Relaxed surfaces of BiCdO2Br (Amm2)

Miller indices refer to the conventional cell with roughly a = 4.1 Å, b = 3.8 Å, c = 12.9 Å. A slab's termination, or an adsorbate's site, needn't be the most stable one. Unless it was free, the lattice is the bulk crystal's, which may come from another functional.

A (001) slab (4 Bi, 4 Br, 4 Cd and 8 O atoms), relaxed in r2SCAN+D4 with the first 6 atoms held:
20
Lattice="5.5699 0 0 0.3571 5.5584 0 0 0 27.3553" pbc="T T F"
Cd 1.482 1.39 11.612
Cd 4.445 4.169 11.612
Br 2.785 0 13.678
Br 0.179 2.779 13.678
Bi 0 0 15.884
Bi 2.963 2.779 15.884
Br 1.482 1.39 7.585
Bi 4.267 1.39 9.445
Bi 1.66 4.169 9.445
O 5.721 2.808 10.397
O 3.169 5.529 10.397
O 0.009 0.009 10.647
O 2.954 2.77 10.647
O 1.482 1.39 16.684
O 4.267 1.39 17.041
O 1.66 4.169 17.041
O 4.445 4.169 17.05
Cd 2.735 0.053 18.033
Cd 0.229 2.726 18.033
Br 1.482 1.39 19.989

A (100) slab (8 Bi, 8 Br, 8 Cd and 16 O atoms), relaxed in r2SCAN+D4:
40
Lattice="3.8101 0 0 0 12.8953 0 0 0 30.7111" pbc="T T F"
O 1.905 11.682 7.177
Bi 0 12.762 7.34
Br 1.905 2.152 8.765
Cd 0 4.367 9.244
O 0 11.991 9.236
Br 0 8.666 9.279
Cd 1.905 10.623 9.257
O 1.905 5.324 9.352
Bi 1.905 6.417 11.202
Bi 0 0.043 11.338
O 0 5.297 11.336
O 1.905 11.775 11.253
Br 1.905 2.242 13.191
Cd 1.905 10.75 13.31
O 0 12.024 13.284
Cd 0 4.331 13.352
O 1.905 5.572 13.366
Br 0 8.711 13.4
Bi 1.905 6.502 15.328
O 1.905 11.788 15.321
Bi 0 0.054 15.383
O 0 5.34 15.39
Br 1.905 2.263 17.311
O 0 12.019 17.345
Cd 0 4.302 17.401
O 1.905 5.576 17.428
Cd 1.905 10.778 17.359
Br 0 8.689 17.52
Bi 1.905 6.491 19.373
O 1.905 11.745 19.376
O 0 5.327 19.458
Bi 0 12.865 19.509
Br 1.905 2.218 21.432
O 0 11.772 21.359
Cd 0 4.175 21.454
O 1.905 5.544 21.475
Cd 1.905 10.814 21.468
Br 0 8.6 21.946
Bi 1.905 6.314 23.371
O 0 5.234 23.534

A (001) slab (2 Bi, 2 Br, 2 Cd and 4 O atoms), relaxed in r2SCAN+D4 with the first 4 atoms held:
10
Lattice="3.8101 0 0 0 4.0628 0 0 0 25.1492" pbc="T T F"
Br 0 2.031 11.472
Bi 1.905 0 13.678
O 1.905 2.031 14.598
O 0 0 14.839
Bi 0 0 7.323
O 0 2.031 8.152
O 1.905 0 8.423
Cd 1.905 2.031 9.54
Cd 0 2.031 15.974
Br 1.905 2.031 17.876

A (015) slab (6 Bi, 6 Br, 6 Cd and 12 O atoms), relaxed in r2SCAN+D4 with the first 10 atoms held:
30
Lattice="4.0628 0 0 0 11.5024 0 0 0 26.6217" pbc="T T F"
O 0 2.229 11.502
Bi 0 0 11.608
Cd 2.031 2.797 12.341
O 2.031 0.516 12.369
Br 2.031 5.533 12.984
O 0 10.576 13.637
Bi 0 8.347 13.743
O 2.031 8.863 14.505
Cd 2.031 11.144 14.477
Br 2.031 2.378 15.12
Bi 0 6.522 7.411
O 0 8.589 7.648
O 2.031 6.829 8.135
Cd 2.031 9.194 8.243
Br 2.031 0.35 8.64
O 0 5.392 9.367
Bi 0 3.143 9.491
O 2.031 3.664 10.215
Cd 2.031 5.964 10.23
Br 2.031 8.668 10.978
Bi 0 5.238 15.689
O 0 7.423 15.764
O 2.031 5.68 16.458
Cd 2.031 8.011 16.671
Br 2.031 10.767 17.22
O 0 4.194 17.705
Bi 0 2.125 18.013
Cd 2.031 4.868 18.565
O 2.031 2.634 18.844
Br 2.031 7.315 19.362

A (102) slab (5 Bi, 5 Br, 5 Cd and 10 O atoms), relaxed in r2SCAN+D4 with the first 10 atoms held:
25
Lattice="3.8101 0 0 -1.9051 7.6209 0 0 0 30.0566" pbc="T T F"
Bi 1.905 5.455 11.896
Br 1.905 0.784 12.438
O 0 4.472 12.515
O 1.905 5.76 14.105
Cd 0 4.697 14.774
Bi 0 0 15.333
Br 1.905 2.95 15.875
O 0 6.638 15.952
O 0 0.305 17.542
Cd 0 6.863 18.211
O 1.905 1.352 7.401
Cd 0 0.418 7.92
Bi 1.905 3.214 8.451
Br 0 6.169 8.953
O 0 2.34 9.131
O 1.905 3.602 10.693
Cd 0 2.545 11.347
Bi 0 2.164 18.699
Br 1.905 5.122 19.339
O 1.905 1.214 19.382
O 0 2.569 20.927
Cd 1.905 1.427 21.687
Bi 0 4.291 22.099
Br 1.905 7.326 22.643
O 1.905 3.452 22.8
